Relaxed structures from a DFT study of interstitial Cl in amorphous InGaZnO4 (cooled at 3 K/ps)

They can include metastable forms and reference structures, such as a clean host or a free molecule. Learned potentials proposed many of the starting structures, and made any amorphous part.

A periodic cell (1 Cl, 24 Ga, 24 In, 96 O and 24 Zn atoms, charge -1), relaxed in r2SCAN:
169
Lattice="12.7998 0 0 0 12.7998 0 0 0 12.7998" pbc="T T T"
In 1.506 2.433 0.101
O 7.037 11.384 0.085
O 1.708 11.781 0.228
O 4.134 6.394 0.332
O 6.418 8.665 0.543
In 3.499 12.735 0.573
O 9.631 10.419 0.655
O 4.566 3.447 0.848
O 11.609 12.243 0.753
O 1.851 4.635 0.878
In 9.837 6.471 0.914
O 11.358 7.755 1.026
Ga 3.448 8.015 0.987
O 11.764 4.914 1.143
O 1.632 7.913 1.097
O 12.52 2.005 1.184
O 4.579 10.89 1.221
O 9.011 4.627 1.366
Ga 3.662 4.94 1.376
O 5.276 0.598 1.494
O 12.689 9.808 1.5
Ga 0.387 11.553 1.46
O 2.425 1.443 1.733
Zn 9.545 12.251 1.673
Ga 6.285 11.808 1.792
In 10.768 3.208 1.884
O 6.328 6.008 2.048
O 9.985 1.286 2.144
Ga 5.379 2.329 2.089
O 7.143 2.858 2.181
Ga 0.499 5.108 2.153
In 10.566 9.29 2.3
Ga 7.511 4.671 2.473
O 8.836 7.995 2.471
Zn 6.886 8.559 2.471
O 4.305 8.234 2.6
O 7.764 12.631 2.629
Ga 0.732 8.529 2.658
In 0.841 1.467 3.101
O 6.396 10.435 3.146
O 3.444 5.237 3.159
O 0.483 6.623 3.19
O 0.338 12.119 3.224
O 10.062 11.096 3.281
O 0.587 3.706 3.376
In 4.138 10.177 3.379
In 8.53 1.749 3.55
O 4.601 2.623 3.708
O 3.09 11.916 3.72
In 4.94 6.583 3.846
O 11.963 8.818 3.838
O 1.956 9.373 3.795
O 10.161 3.318 3.995
Zn 3.793 0.869 4.123
Zn 2.554 3.749 4.14
O 7.71 4.63 4.288
O 10.275 6.397 4.331
In 8.134 11.308 4.267
Ga 11.919 7.078 4.411
O 6.542 7.858 4.408
In 11.261 12.415 4.402
Zn 8.632 7.567 4.499
O 12.274 1.372 4.697
O 2.209 1.868 4.754
Zn 6.053 3.509 4.805
Zn 11.985 3.207 4.866
O 9.333 0.26 5.036
O 7.089 1.915 5.014
In 1.429 11.2 4.973
O 8.531 9.48 5.346
In 9.483 4.776 5.432
O 5.373 5.213 5.416
Zn 1.951 8.212 5.384
O 4.421 10.011 5.567
O 4.658 0.3 5.79
O 3.427 7.105 5.776
O 0.219 7.214 5.918
O 1.962 4.392 5.963
In 6.349 9.297 5.998
O 12.229 11.362 5.966
O 6.896 11.602 5.975
Ga 6.388 0.625 6.071
O 11.816 4.599 6.183
Zn 3.727 4.994 6.353
O 8.485 6.523 6.355
Ga 0.64 5.509 6.471
O 1.487 9.679 6.573
Ga 4.076 11.547 6.568
Zn 6.616 6.04 6.665
O 2.334 12.233 6.691
In 2.13 1.558 6.809
Zn 9.047 0.58 6.876
Zn 12.366 9.349 6.891
Cl 4.384 2.787 7.074
Ga 9.11 9.93 7.066
O 5.718 7.726 7.421
O 9.44 4.083 7.549
Ga 3.891 7.504 7.512
O 10.546 8.918 7.472
Zn 12.321 12.397 7.614
O 7.225 1.079 7.651
Zn 9.686 7.184 7.707
O 9.049 11.604 7.724
O 0.345 1.292 7.83
O 7.462 9.545 7.911
Zn 11.474 4.751 8.154
O 3.766 5.726 8.187
O 4.917 11.184 8.213
O 6.396 4.991 8.32
O 0.649 5.57 8.347
Zn 6.945 11.503 8.259
O 10.145 1.096 8.376
Zn 1.864 9.919 8.532
Ga 9.816 2.776 8.848
Zn 8.183 4.995 8.839
O 3.194 8.472 8.887
O 0.134 8.994 8.859
Zn 2.217 4.751 9.046
O 10.907 6.375 8.977
O 2.221 2.78 9.102
O 11.623 11.485 9.122
In 6.68 8.17 9.33
O 4.59 0.836 9.404
O 8.42 6.937 9.373
In 6.606 1.83 9.475
Zn 12.737 7.136 9.461
O 11.39 3.405 9.585
Ga 5.024 5.184 9.552
In 0.273 2.187 9.718
Ga 4.054 11.885 9.711
In 9.652 12.233 9.656
O 2.283 11.397 9.767
O 8.349 3.196 9.924
Ga 11.541 9.756 9.867
O 7.448 12.479 9.951
Ga 3.597 2.164 10.163
O 5.06 3.375 10.159
O 5.46 6.811 10.498
Ga 9.859 6.908 10.626
O 3.187 5.33 10.653
In 3.329 7.472 10.728
O 9.751 10.287 10.699
O 11.305 8.075 10.868
O 6.51 9.581 10.857
O 1.163 7.163 11.161
Zn 1.004 11.863 11.174
O 0.163 0.927 11.373
O 0.641 3.721 11.389
O 12.427 10.387 11.515
O 4.802 11.75 11.45
O 10.171 0.046 11.596
O 6.626 1.623 11.647
O 10.106 5.352 11.636
Ga 6.553 12.581 11.572
O 3.08 1.558 11.808
Zn 11.65 4.226 11.816
Zn 1.613 5.374 11.844
In 8.679 3.748 12.022
Zn 5.609 3.244 12.082
O 6.885 4.721 12.061
O 8.615 7.43 12.142
O 3.76 8.923 12.175
In 8.198 9.515 12.162
Ga 10.794 11.152 12.172
Ga 5.287 10.016 12.371
O 10.448 2.727 12.468
In 0.012 8.443 12.486
Ga 11.452 1.088 12.574
In 6.32 6.629 12.69

A periodic cell (1 Cl, 24 Ga, 24 In, 96 O and 24 Zn atoms, charge -1), relaxed in HSE06:
169
Lattice="12.7998 0 0 0 12.7998 0 0 0 12.7998" pbc="T T T"
In 1.492 2.419 0.103
O 7.03 11.381 0.077
O 1.706 11.79 0.245
O 4.136 6.385 0.352
O 6.426 8.653 0.534
In 3.488 12.739 0.604
O 9.63 10.421 0.65
O 11.601 12.252 0.753
O 4.593 3.448 0.854
O 1.861 4.629 0.888
In 9.801 6.512 0.915
O 11.348 7.755 1.014
Ga 3.447 8.008 0.991
O 1.633 7.937 1.09
O 12.506 2.009 1.181
O 11.77 4.892 1.159
O 4.58 10.894 1.208
O 9.021 4.656 1.365
Ga 3.668 4.924 1.382
O 5.26 0.592 1.524
O 12.679 9.808 1.494
Ga 0.373 11.551 1.461
O 2.399 1.439 1.738
Zn 9.545 12.256 1.684
Ga 6.283 11.806 1.782
In 10.745 3.207 1.886
O 6.342 6.009 2.044
O 9.954 1.305 2.131
Ga 5.388 2.328 2.097
O 7.145 2.862 2.206
Ga 0.505 5.092 2.156
In 10.57 9.298 2.289
Ga 7.525 4.673 2.469
O 8.85 8 2.465
Zn 6.897 8.564 2.465
O 4.3 8.231 2.603
Ga 0.727 8.529 2.65
O 7.757 12.625 2.634
In 0.819 1.463 3.096
O 6.394 10.436 3.132
O 3.467 5.23 3.16
O 0.468 6.62 3.165
O 0.338 12.112 3.225
O 10.058 11.093 3.285
O 0.588 3.697 3.376
In 4.153 10.167 3.375
In 8.531 1.739 3.558
O 4.602 2.614 3.709
O 3.101 11.886 3.726
In 4.961 6.571 3.827
O 11.953 8.807 3.816
O 1.947 9.362 3.793
O 10.144 3.328 3.989
Zn 3.781 0.859 4.115
Zn 2.547 3.739 4.139
O 7.711 4.651 4.282
In 8.122 11.317 4.268
O 10.273 6.401 4.359
Ga 11.917 7.075 4.395
O 6.54 7.852 4.402
In 11.261 12.398 4.409
Zn 8.629 7.563 4.505
O 12.238 1.37 4.659
O 2.188 1.846 4.742
Zn 6.059 3.513 4.787
Zn 11.971 3.209 4.853
O 9.337 0.249 5.033
O 7.106 1.926 5.024
In 1.435 11.178 4.961
O 8.499 9.493 5.339
In 9.473 4.777 5.431
O 5.368 5.212 5.41
Zn 1.941 8.199 5.384
O 4.459 10.018 5.551
O 4.661 0.315 5.784
O 3.432 7.123 5.799
O 1.966 4.419 5.935
O 0.219 7.196 5.891
In 6.352 9.274 5.998
O 12.246 11.38 5.963
O 6.901 11.632 5.974
Ga 6.384 0.647 6.077
O 11.818 4.587 6.187
Zn 3.72 5.021 6.348
O 8.477 6.509 6.364
Ga 0.633 5.502 6.463
Ga 4.102 11.548 6.543
O 1.476 9.674 6.566
Zn 6.604 6.034 6.671
O 2.353 12.206 6.658
In 2.139 1.504 6.777
Zn 9.02 0.564 6.878
Zn 12.355 9.365 6.89
Cl 4.307 2.775 7.093
Ga 9.093 9.931 7.056
O 5.721 7.726 7.437
O 10.529 8.912 7.41
O 9.441 4.077 7.54
Ga 3.898 7.502 7.528
Zn 12.324 12.408 7.624
O 7.207 1.112 7.657
Zn 9.689 7.185 7.705
O 9.037 11.592 7.733
O 0.402 1.277 7.855
O 7.454 9.531 7.901
Zn 11.482 4.754 8.159
O 3.774 5.725 8.192
O 4.912 11.204 8.201
O 6.392 4.987 8.328
O 0.656 5.581 8.334
Zn 6.94 11.491 8.255
O 10.129 1.087 8.368
Zn 1.862 9.912 8.528
Ga 9.82 2.769 8.835
Zn 8.184 4.986 8.821
O 3.193 8.467 8.895
O 0.12 9.006 8.855
Zn 2.221 4.759 9.045
O 10.911 6.381 8.977
O 11.607 11.479 9.113
O 2.219 2.808 9.186
In 6.696 8.156 9.335
O 4.586 0.844 9.429
O 8.428 6.932 9.375
In 6.603 1.825 9.488
O 11.402 3.381 9.545
Zn 12.74 7.145 9.459
Ga 5.024 5.186 9.557
In 0.284 2.202 9.73
Ga 4.049 11.889 9.702
In 9.652 12.231 9.653
O 2.283 11.4 9.762
O 8.36 3.192 9.924
Ga 11.553 9.77 9.888
O 7.455 12.471 9.942
Ga 3.603 2.168 10.201
O 5.062 3.383 10.178
O 5.466 6.81 10.501
Ga 9.873 6.915 10.621
O 3.19 5.363 10.652
In 3.327 7.481 10.726
O 9.757 10.296 10.708
O 11.31 8.087 10.863
O 6.531 9.561 10.857
O 1.161 7.169 11.172
Zn 1.019 11.868 11.188
O 0.163 0.94 11.373
O 0.634 3.729 11.421
O 4.813 11.719 11.424
O 12.428 10.393 11.527
Ga 6.544 12.559 11.55
O 10.185 0.05 11.582
O 6.606 1.596 11.633
O 10.128 5.372 11.639
O 3.079 1.547 11.839
Zn 1.632 5.373 11.85
Zn 11.671 4.25 11.924
In 8.714 3.794 11.993
Zn 5.649 3.246 12.091
O 6.913 4.732 12.082
O 8.631 7.446 12.131
O 3.78 8.9 12.179
In 8.206 9.517 12.157
Ga 10.791 11.162 12.173
Ga 5.294 10.009 12.365
O 10.438 2.735 12.472
In 0.005 8.44 12.486
Ga 11.448 1.096 12.568
In 6.298 6.626 12.694

A periodic cell (24 Ga, 24 In, 96 O and 24 Zn atoms), relaxed in r2SCAN:
168
Lattice="12.7998 0 0 0 12.7998 0 0 0 12.7998" pbc="T T T"
In 1.528 2.482 0.13
O 7.025 11.384 0.101
O 4.108 6.442 0.297
O 1.676 11.767 0.26
O 6.426 8.711 0.415
In 3.462 12.723 0.597
O 9.616 10.418 0.656
In 9.938 6.35 0.816
O 11.579 12.26 0.755
O 4.532 3.499 0.874
O 1.824 4.665 0.881
O 11.329 7.763 0.963
Ga 3.478 8.079 0.968
O 1.663 8.033 1.088
O 12.545 1.98 1.177
O 9.006 4.513 1.227
O 4.551 10.895 1.226
O 11.708 4.916 1.305
O 5.298 0.632 1.369
Ga 3.639 5.022 1.37
O 12.631 9.807 1.515
Ga 0.345 11.545 1.487
O 2.473 1.479 1.729
Zn 9.523 12.26 1.65
O 6.445 6.152 1.833
Ga 6.229 11.795 1.787
In 10.764 3.144 1.859
O 9.847 1.303 2.124
Ga 5.248 2.312 2.102
Ga 0.495 5.096 2.215
Ga 7.527 4.773 2.297
In 10.531 9.215 2.319
O 6.975 2.986 2.423
Zn 6.789 8.371 2.394
O 8.82 7.898 2.452
O 4.344 8.222 2.596
O 7.666 12.693 2.633
Ga 0.754 8.576 2.683
In 0.902 1.441 3.117
O 6.41 10.382 3.083
O 3.486 5.187 3.175
O 0.525 6.661 3.16
O 10.025 11.078 3.253
O 0.377 12.1 3.251
O 0.682 3.695 3.429
In 4.178 10.147 3.423
In 8.462 1.748 3.629
O 4.604 2.561 3.79
O 1.984 9.422 3.832
O 3.207 11.921 3.758
O 11.965 8.792 3.858
O 10.094 3.275 4.008
O 7.825 5.06 4.089
In 4.656 6.648 4.097
In 8.064 11.306 4.142
Zn 2.655 3.643 4.191
Zn 8.451 7.049 4.246
Zn 3.946 0.779 4.356
Zn 6.177 3.751 4.44
O 10.364 6.332 4.446
O 6.473 7.718 4.368
In 11.213 12.393 4.374
O 12.165 1.376 4.542
Ga 11.99 7.053 4.459
O 2.245 1.726 4.778
Zn 11.989 3.198 4.826
In 1.539 11.327 5.038
O 9.17 0.163 5.058
O 7.239 2.369 5.226
In 9.498 4.701 5.446
O 5.35 5.14 5.477
Zn 1.852 8.304 5.465
O 8.228 9.787 5.472
O 5.465 0.009 5.601
O 4.668 10.05 5.584
O 3.406 7.239 5.746
O 0.37 7.06 5.897
O 12.236 11.522 5.986
O 2.176 4.196 6.086
In 6.355 8.952 6.058
O 11.977 4.497 6.199
Ga 5.973 1.608 6.365
O 8.444 6.459 6.357
Ga 0.826 5.368 6.452
Zn 4.068 4.283 6.642
O 1.439 9.824 6.595
Ga 4.427 11.603 6.58
O 2.743 12.359 6.608
Zn 6.641 5.857 6.739
O 4.375 2.403 6.849
Zn 8.709 0.566 6.865
In 2.324 1.663 6.885
Zn 12.268 9.714 6.983
Ga 8.998 10.015 7.139
O 10.461 8.996 7.365
O 9.52 4.053 7.517
Ga 3.854 7.261 7.507
O 5.69 7.508 7.491
Zn 9.709 7.203 7.613
Zn 12.059 12.653 7.596
O 7.201 1.447 7.708
O 0.466 1.287 7.804
O 8.598 11.641 7.825
O 7.431 9.36 7.955
Zn 11.54 4.763 8.109
O 10.189 0.992 8.171
O 3.825 5.498 8.164
O 0.705 5.554 8.338
O 4.979 11.122 8.312
O 6.418 4.809 8.39
Zn 1.906 9.865 8.53
Ga 9.899 2.676 8.722
Zn 8.242 4.892 8.834
O 3.112 8.283 8.831
O 0.11 9.039 8.833
O 10.95 6.403 8.89
O 11.428 11.387 8.912
O 2.341 2.761 9.02
Zn 6.843 11.035 8.967
Zn 2.214 4.735 9.102
O 8.457 6.815 9.33
O 4.628 0.831 9.408
Zn 12.775 7.168 9.375
In 6.72 7.993 9.359
O 11.459 3.326 9.501
In 6.65 1.869 9.6
Ga 5.04 5.117 9.615
In 9.591 12.243 9.627
In 0.394 2.149 9.681
Ga 4.047 11.904 9.729
O 2.307 11.343 9.786
O 8.497 3.106 9.889
Ga 11.506 9.759 9.862
O 7.429 12.561 10.092
Ga 3.624 2.13 10.185
O 5.06 3.336 10.235
O 5.455 6.77 10.514
Ga 9.897 6.882 10.565
O 3.195 5.326 10.674
O 6.567 9.663 10.686
O 9.708 10.296 10.693
In 3.31 7.466 10.756
O 11.299 8.085 10.83
O 1.147 7.175 11.155
Zn 1.043 11.839 11.195
O 0.193 0.891 11.319
O 0.689 3.704 11.335
O 10.216 0.047 11.527
Zn 11.625 4.096 11.494
O 12.399 10.419 11.477
O 4.824 11.799 11.471
O 10.163 5.317 11.567
Ga 6.548 12.701 11.724
O 3.045 1.538 11.802
O 6.738 1.736 11.775
O 6.934 4.712 11.937
Zn 1.579 5.399 11.853
In 8.703 3.662 11.963
O 8.623 7.399 12.07
O 3.791 8.966 12.129
In 8.216 9.496 12.142
Zn 5.619 3.312 12.154
Ga 10.77 11.157 12.169
Ga 5.304 10.073 12.343
O 10.515 2.696 12.41
Ga 11.509 1.072 12.52
In 0.01 8.469 12.481
In 6.382 6.638 12.578
